Relaxed structures from a DFT study of a free-standing (011) film of 8 cation layers cut from polar orthorhombic (Pca21) Hf0.5Zr0.5O2; polar axis c, Hf and Zr in alternate planes, at +3% biaxial strain, bare, faces named by its polarization as cut

They can include metastable forms, forms that only their symmetry keeps from distorting, and reference structures, such as a clean host or a free molecule. Many lattices were held, and may come from another functional. Learned potentials proposed many of the starting structures, and made any amorphous part.

A bulk crystal (2 Hf, 8 O and 2 Zr atoms), relaxed in r2SCAN+rVV10 with the lattice of the film's plane held:
12
Lattice="5.4055 0 0 0.0187 7.3561 0 -0.0061 3.6487 3.4928" pbc="T T T"
Zr 2.525 1.906 0.051
O 1.537 3.804 0.101
O 4.648 6.738 0.157
O 1.964 7.195 0.552
O 3.907 1.711 1.615
Zr 5.256 3.611 1.715
Hf 0.213 7.412 1.805
O 3.439 4.879 1.88
O 1.214 9.29 1.86
O 0.712 5.376 2.312
O 4.226 7.236 3.358
Hf 2.884 9.109 3.441

A film (8 Hf, 32 O and 8 Zr atoms), relaxed in r2SCAN+rVV10:
48
Lattice="5.4055 0 0 0.0187 7.3561 0 0 0 26.7" pbc="T T F"
O 0.021 1.519 7.041
O 2.475 1.516 6.996
O 2.457 5.253 7.009
O 0.015 5.255 7.05
Zr 1.359 3.368 7.387
Hf 1.36 7.077 7.413
Hf 3.981 1.531 8.436
Zr 3.98 5.236 8.43
O 2.898 3.365 8.676
O 2.869 7.084 8.743
O 0.039 3.364 8.89
O 5.422 7.085 8.9
O 4.246 1.58 10.552
O 4.29 5.192 10.564
O 1.431 5.204 10.725
O 1.375 1.563 10.762
Hf 0.397 3.399 10.96
Zr 0.434 7.05 10.964
Zr 2.962 1.556 12.126
Hf 2.993 5.206 12.127
O 2.011 7.043 12.333
O 1.95 3.403 12.369
O 4.497 3.406 12.502
O 4.54 7.042 12.507
O 3.407 1.524 14.198
O 3.381 5.243 14.193
O 0.55 1.525 14.33
O 0.504 5.24 14.368
Zr 4.941 3.37 14.573
Hf 4.93 7.078 14.574
Hf 2.103 1.529 15.74
Zr 2.083 5.233 15.735
O 1.123 3.364 15.938
O 1.087 7.081 15.974
O 3.658 3.349 16.148
O 3.634 7.095 16.137
O 2.459 1.564 17.812
O 2.502 5.201 17.799
O 5.005 1.562 18.023
O 5.055 5.201 17.961
Hf 3.925 3.398 18.265
Zr 3.943 7.046 18.273
Zr 1.138 1.558 19.312
Hf 1.162 5.207 19.289
O 0.028 3.41 19.704
O 2.482 3.415 19.661
O 0.062 7.033 19.693
O 2.504 7.025 19.654
